Relaxed structures: K0.5Na0.5TaO3/LaGaO3 on SrTiO3(001)

Each layer is strained to the substrate's lattice, and an alloy is one ordered cell. In a superlattice, the layers' middles were held while the interfaces relaxed.

A superlattice of the two layers (Ga13K5La13Na6O72Ta11), relaxed in r2SCAN:
120
Lattice="5.524 0 0 0 5.524 0 0 -0.0001 47.1875" pbc="T T T"
Ta 5.508 0.038 0.112
O 4.305 1.55 0.139
Ga 2.775 2.798 0.076
K 2.78 0.049 1.964
O 2.585 2.819 2.011
O 0.122 5.427 2.009
Na 5.506 2.817 2.082
O 4.279 1.519 3.895
Ta 2.731 2.78 3.93
Ta 5.519 0.008 4.047
O 1.494 1.238 4.017
O 4.009 4.269 3.955
O 1.191 3.977 4.11
O 5.482 0.038 5.995
O 2.804 2.748 5.99
Na 5.49 2.753 5.998
K 2.755 5.522 5.984
Ta 0 0 7.979
O 4.016 1.254 7.978
O 1.226 1.536 7.979
Ta 2.762 2.762 7.979
O 4.298 3.988 7.978
O 1.508 4.27 7.979
O 0 0 9.973
K 2.762 0 9.973
Na 0 2.762 9.973
O 2.762 2.762 9.973
Ta 0 0 11.968
O 1.508 1.254 11.968
O 4.298 1.536 11.968
Ta 2.762 2.762 11.968
O 1.226 3.988 11.968
O 4.016 4.27 11.968
O 0 0 13.962
K 2.762 0 13.962
Na 0 2.762 13.962
O 2.762 2.762 13.962
O 1.236 1.514 15.946
O 1.494 4.253 15.901
O 4.037 1.273 16.004
Ta 2.756 2.765 15.957
O 4.275 3.999 15.982
Ta 0.008 5.52 15.954
K 2.77 0.005 17.922
Na 0.053 2.789 17.863
O 2.623 2.792 17.955
O 0.088 5.427 17.954
O 4.425 1.638 19.701
O 3.93 4.395 19.94
Ta 2.828 2.732 19.958
Ta 0.008 5.517 19.957
O 1.649 1.156 20.098
O 1.251 3.994 20.157
O 5.275 0.133 21.875
O 3.06 2.684 21.877
Na 0.009 2.649 22.162
La 2.762 5.431 22.166
O 1.328 4.058 23.598
O 1.522 1.225 23.738
Ga 2.749 2.723 23.883
Ga 0.02 5.498 23.885
O 4.041 4.228 24.061
O 4.191 1.4 24.159
La 5.508 2.728 25.766
O 2.409 2.828 25.828
O 0.341 5.475 25.83
La 2.764 5.481 25.838
O 3.998 1.237 27.483
O 4.308 3.981 27.498
Ga 5.517 0.011 27.761
Ga 2.773 2.78 27.762
O 1.232 1.542 28.006
O 1.543 4.309 28.058
La 2.734 0.132 29.709
O 3.141 2.702 29.71
La 0.034 2.889 29.687
O 5.147 5.482 29.708
O 1.249 1.516 31.362
O 1.513 4.278 31.362
Ga 0 0 31.651
Ga 2.762 2.762 31.651
O 4.011 1.246 31.94
O 4.275 4.008 31.94
O 0.384 0.052 33.593
La 5.494 2.642 33.593
O 2.378 2.814 33.593
La 2.792 5.404 33.593
O 4.011 1.246 35.246
O 4.275 4.008 35.246
Ga 0 0 35.535
Ga 2.762 2.762 35.535
O 1.249 1.516 35.824
O 1.513 4.278 35.824
La 2.732 0.119 37.477
O 3.146 2.71 37.477
La 0.03 2.881 37.477
O 5.14 5.472 37.477
O 1.25 1.516 39.146
O 1.515 4.276 39.127
Ga 2.767 2.761 39.414
Ga 5.522 5.519 39.41
O 4.013 1.243 39.709
O 4.278 4.003 39.702
O 0.374 0.026 41.347
La 2.79 5.391 41.349
La 5.5 2.632 41.358
O 2.399 2.835 41.36
O 3.982 1.202 43.017
O 4.32 3.971 43.086
Ga 2.753 2.746 43.304
Ga 0.02 5.515 43.275
O 1.209 1.551 43.52
O 1.55 4.313 43.576
La 2.77 0.06 45.221
O 5.243 0.076 45.227
O 3.085 2.668 45.227
La 5.515 2.799 45.241
O 1.478 1.325 46.947
O 1.329 4.119 46.883
O 4.067 4.271 47.163
